Relaxed surfaces of In4Lu15HfN20 (R3m)

Miller indices refer to the conventional cell with roughly a = 6.7 Å, c = 40.8 Å. A slab's termination, or an adsorbate's site, needn't be the most stable one. Unless it was free, the lattice is the bulk crystal's, which may come from another functional.

A (01-15) slab (3 Hf, 12 In, 45 Lu and 60 N atoms), relaxed in r2SCAN with the first 40 atoms held:
120
Lattice="6.6798 0 0 3.3399 16.5886 0 0 0 27.0915" pbc="T T F"
Lu 3.34 9.786 12.327
Lu 6.68 9.79 12.331
N 5.061 11.51 12.338
N 8.298 11.51 12.338
Lu 3.34 13.131 12.347
Hf 6.68 13.135 12.35
N 5.063 14.735 12.345
N 8.297 14.735 12.345
N 1.661 1.531 12.362
N 5.019 1.531 12.362
Lu 3.34 3.215 12.373
Lu 6.68 3.214 12.371
N 1.67 4.855 12.36
N 5.01 4.855 12.36
In 3.34 6.5 12.351
In 6.68 6.502 12.351
N 1.679 8.173 12.354
N 5 8.173 12.354
Lu 3.34 16.464 12.358
Lu 6.68 16.46 12.354
N 6.68 13.107 14.625
Lu 1.671 1.532 14.727
Lu 5.009 1.532 14.727
N 3.34 3.174 14.714
N 6.68 3.179 14.717
In 1.671 4.82 14.704
In 5.009 4.82 14.704
N 3.34 6.47 14.699
N 6.68 6.483 14.721
Lu 1.669 8.109 14.684
Lu 5.011 8.109 14.684
N 6.68 9.772 14.687
Lu 5.009 11.45 14.701
Lu 8.35 11.45 14.701
N 3.34 13.111 14.702
Lu 5.009 14.778 14.709
Lu 8.35 14.778 14.709
N 3.34 16.448 14.703
N 6.68 16.456 14.722
N 3.34 9.777 14.764
N 1.671 8.247 7.643
N 5.009 8.247 7.643
N 1.602 1.494 7.703
N 5.078 1.494 7.703
Lu 3.34 3.245 7.696
Lu 6.68 3.21 7.698
N 1.68 4.899 7.705
N 5 4.899 7.705
Lu 3.34 6.593 7.693
Lu 6.68 6.583 7.688
In 3.34 9.875 7.677
In 6.68 9.866 7.676
N 5.022 11.536 7.65
N 8.338 11.536 7.65
Lu 6.68 13.133 7.678
Lu 3.34 13.165 7.666
N 4.945 14.887 7.688
N 8.414 14.887 7.688
Lu 6.68 16.478 7.697
Hf 3.34 16.477 7.824
N 3.34 13.124 9.942
N 3.34 16.472 9.913
Lu 1.683 1.555 10.022
Lu 4.997 1.555 10.022
N 3.34 3.227 9.963
N 6.68 3.237 9.982
Lu 1.667 4.903 10.011
Lu 5.013 4.903 10.011
N 3.34 6.548 9.958
N 6.68 6.543 9.955
In 1.668 8.2 9.98
In 5.011 8.2 9.98
N 3.34 9.843 10.028
N 6.68 9.83 10.01
Lu 5.008 11.458 9.983
Lu 8.352 11.458 9.983
N 6.68 13.133 9.998
Lu 5.022 14.787 10.018
Lu 8.338 14.787 10.018
N 6.68 16.476 9.969
N 1.668 1.49 17.041
N 5.012 1.49 17.041
Lu 3.34 6.415 17.041
Lu 6.68 6.41 17.043
Lu 6.68 9.773 17.045
Lu 6.68 13.116 17.05
In 3.34 3.119 17.074
In 6.68 3.12 17.075
N 1.666 4.799 17.096
N 5.013 4.799 17.096
N 1.719 8.143 17.067
N 4.961 8.143 17.067
Hf 3.34 9.78 17.063
N 4.96 11.378 17.078
N 8.4 11.378 17.078
Lu 3.34 13.114 17.053
N 5.017 14.768 17.106
N 8.343 14.768 17.106
Lu 3.34 16.456 17.075
Lu 6.68 16.457 17.075
N 3.34 9.746 19.229
N 3.34 6.41 19.346
N 6.68 6.417 19.322
Lu 1.666 8.087 19.349
Lu 5.014 8.087 19.349
N 6.68 13.074 19.339
In 1.67 1.452 19.381
In 5.01 1.452 19.381
N 3.34 3.087 19.401
N 6.68 3.084 19.41
Lu 1.672 4.731 19.36
Lu 5.008 4.731 19.36
N 6.68 9.744 19.358
Lu 5.014 11.437 19.356
Lu 8.346 11.437 19.356
N 3.34 13.081 19.38
Lu 5.008 14.767 19.393
Lu 8.351 14.767 19.393
N 3.34 16.397 19.401
N 6.68 16.401 19.414

A (01-15) slab (3 Hf, 12 In, 45 Lu and 60 N atoms), relaxed in r2SCAN with the first 40 atoms held:
120
Lattice="6.6798 0 0 3.3399 16.5886 0 0 0 27.1111" pbc="T T F"
N 6.68 13.107 12.327
Lu 1.671 1.532 12.429
Lu 5.009 1.532 12.429
N 3.34 3.174 12.417
N 6.68 3.179 12.42
In 1.671 4.82 12.407
In 5.009 4.82 12.407
N 3.34 6.47 12.401
N 6.68 6.483 12.424
Lu 1.669 8.109 12.387
Lu 5.011 8.109 12.387
N 6.68 9.772 12.39
Lu 5.009 11.45 12.403
Lu 8.35 11.45 12.403
N 3.34 13.111 12.405
Lu 5.009 14.778 12.412
Lu 8.35 14.778 12.412
N 3.34 16.448 12.406
N 6.68 16.456 12.425
N 3.34 9.777 12.467
Lu 3.34 6.427 14.742
Lu 6.68 6.424 14.738
N 1.721 8.148 14.748
N 4.958 8.148 14.748
N 1.67 1.493 14.771
N 5.01 1.493 14.771
In 3.34 3.139 14.762
In 6.68 3.138 14.762
N 1.661 4.811 14.764
N 5.019 4.811 14.764
Hf 3.34 9.773 14.76
Lu 6.68 9.769 14.758
N 4.957 11.373 14.756
N 8.403 11.373 14.756
Lu 3.34 13.098 14.764
Lu 6.68 13.101 14.768
N 5.019 14.758 14.772
N 8.341 14.758 14.772
Lu 3.34 16.441 14.784
Lu 6.68 16.44 14.782
N 3.34 6.573 7.706
N 6.68 6.565 7.719
In 1.668 8.184 7.738
In 5.012 8.184 7.738
N 3.34 9.842 7.745
N 6.68 9.827 7.698
Lu 5.006 11.457 7.729
Lu 8.354 11.457 7.729
N 3.34 13.129 7.731
Lu 1.671 1.548 7.753
Lu 5.009 1.548 7.753
N 3.34 3.242 7.776
N 6.68 3.242 7.77
Lu 1.669 4.905 7.753
Lu 5.011 4.905 7.753
Lu 5.006 14.798 7.752
Lu 8.353 14.798 7.752
N 3.34 16.466 7.776
N 6.68 16.471 7.754
N 6.68 13.128 7.856
N 1.666 1.544 10.043
N 5.014 1.544 10.043
N 1.669 4.866 10.022
N 5.011 4.866 10.022
In 3.34 6.516 10.041
In 6.68 6.517 10.041
Lu 3.34 9.773 10.046
Lu 6.68 9.771 10.044
N 5.058 11.495 10.01
N 8.302 11.495 10.01
Hf 6.68 13.12 10.047
N 5.059 14.737 10.026
N 8.301 14.737 10.026
Lu 3.34 3.22 10.067
Lu 6.68 3.22 10.068
N 1.678 8.17 10.082
N 5.002 8.17 10.082
Lu 3.34 13.117 10.06
Lu 3.34 16.456 10.062
Lu 6.68 16.454 10.062
In 1.665 1.432 17.132
In 5.015 1.432 17.132
Lu 1.684 4.723 17.082
Lu 4.995 4.723 17.082
N 3.34 6.399 17.121
Lu 1.682 8.112 17.084
Lu 4.998 8.112 17.084
N 3.34 9.743 17.087
N 6.68 9.748 17.143
Lu 5.012 11.431 17.111
Lu 8.347 11.431 17.111
Lu 5.009 14.769 17.135
Lu 8.35 14.769 17.135
N 3.34 16.399 17.105
N 6.68 16.407 17.108
N 3.34 3.114 17.175
N 6.68 3.101 17.153
N 6.68 6.406 17.183
N 3.34 13.105 17.176
N 6.68 13.097 17.162
Hf 6.68 6.421 19.275
Lu 3.34 3.03 19.421
Lu 6.68 3.075 19.418
N 1.604 4.794 19.393
N 5.075 4.794 19.393
Lu 3.34 6.408 19.402
N 5.081 7.979 19.4
N 8.279 7.979 19.4
Lu 6.68 9.735 19.415
Lu 3.34 9.771 19.402
N 4.995 11.377 19.435
N 8.364 11.377 19.435
In 3.34 16.364 19.444
In 6.68 16.355 19.443
N 1.675 1.427 19.473
N 5.005 1.427 19.473
Lu 3.34 13.087 19.454
Lu 6.68 13.08 19.455
N 5.013 14.721 19.475
N 8.346 14.721 19.475
